Relaxed crystal structures

Li2TiB4 (R-3m), relaxed in r2SCAN:
{"group": "R-3m", "cell": {"a": 3.032, "c": 27.32}, "sites": [["Ti", "3a", 0, 0, 0], ["Li", "6c", 0, 0, 0.1113], ["B", "6c", 0, 0, 0.2759], ["B", "6c", 0, 0, 0.3908]]}

Mg2TiB4 (R-3m), relaxed in r2SCAN:
{"group": "R-3m", "cell": {"a": 3.056, "c": 28.059}, "sites": [["Ti", "3a", 0, 0, 0], ["Mg", "6c", 0, 0, 0.1194], ["B", "6c", 0, 0, 0.2765], ["B", "6c", 0, 0, 0.3901]]}

Mg3B4 (R-3m), relaxed in r2SCAN:
{"group": "R-3m", "cell": {"a": 3.104, "c": 28.406}, "sites": [["Mg", "3a", 0, 0, 0], ["Mg", "6c", 0, 0, 0.1191], ["B", "6c", 0, 0, 0.2722], ["B", "6c", 0, 0, 0.3943]]}

Mg2B3 (R-3m), relaxed in r2SCAN:
{"group": "R-3m", "cell": {"a": 3.09, "c": 38.985}, "sites": [["Mg", "6c", 0, 0, 0.0446], ["Mg", "6c", 0, 0, 0.1323], ["B", "6c", 0, 0, 0.3333], ["B", "6c", 0, 0, 0.2435], ["B", "6c", 0, 0, 0.423]]}

Mg3B4 (R-3m), relaxed in revTPSS:
{"group": "R-3m", "cell": {"a": 3.101, "c": 28.366}, "sites": [["Mg", "3a", 0, 0, 0], ["Mg", "6c", 0, 0, 0.1193], ["B", "6c", 0, 0, 0.2723], ["B", "6c", 0, 0, 0.3943]]}

MgB2 (P6/mmm), relaxed in revTPSS:
{"group": "P6/mmm", "cell": {"a": 3.066, "c": 3.504}, "sites": [["Mg", "1a", 0, 0, 0], ["B", "2d", "1/3", "2/3", 0.5]]}

Li2VB4 (R-3m), relaxed in r2SCAN:
{"group": "R-3m", "cell": {"a": 2.959, "c": 28.022}, "sites": [["V", "3a", 0, 0, 0], ["Li", "6c", 0, 0, 0.1102], ["B", "6c", 0, 0, 0.2788], ["B", "6c", 0, 0, 0.3879]]}

Mg3B4 (P63/mmc), relaxed in r2SCAN:
{"group": "P6_3/mmc", "cell": {"a": 3.104, "c": 18.944}, "sites": [["Mg", "2c", "1/3", "2/3", 0.25], ["Mg", "4f", "1/3", "2/3", 0.0714], ["B", "4e", 0, 0, 0.1585], ["B", "4f", "1/3", "2/3", 0.6583]]}
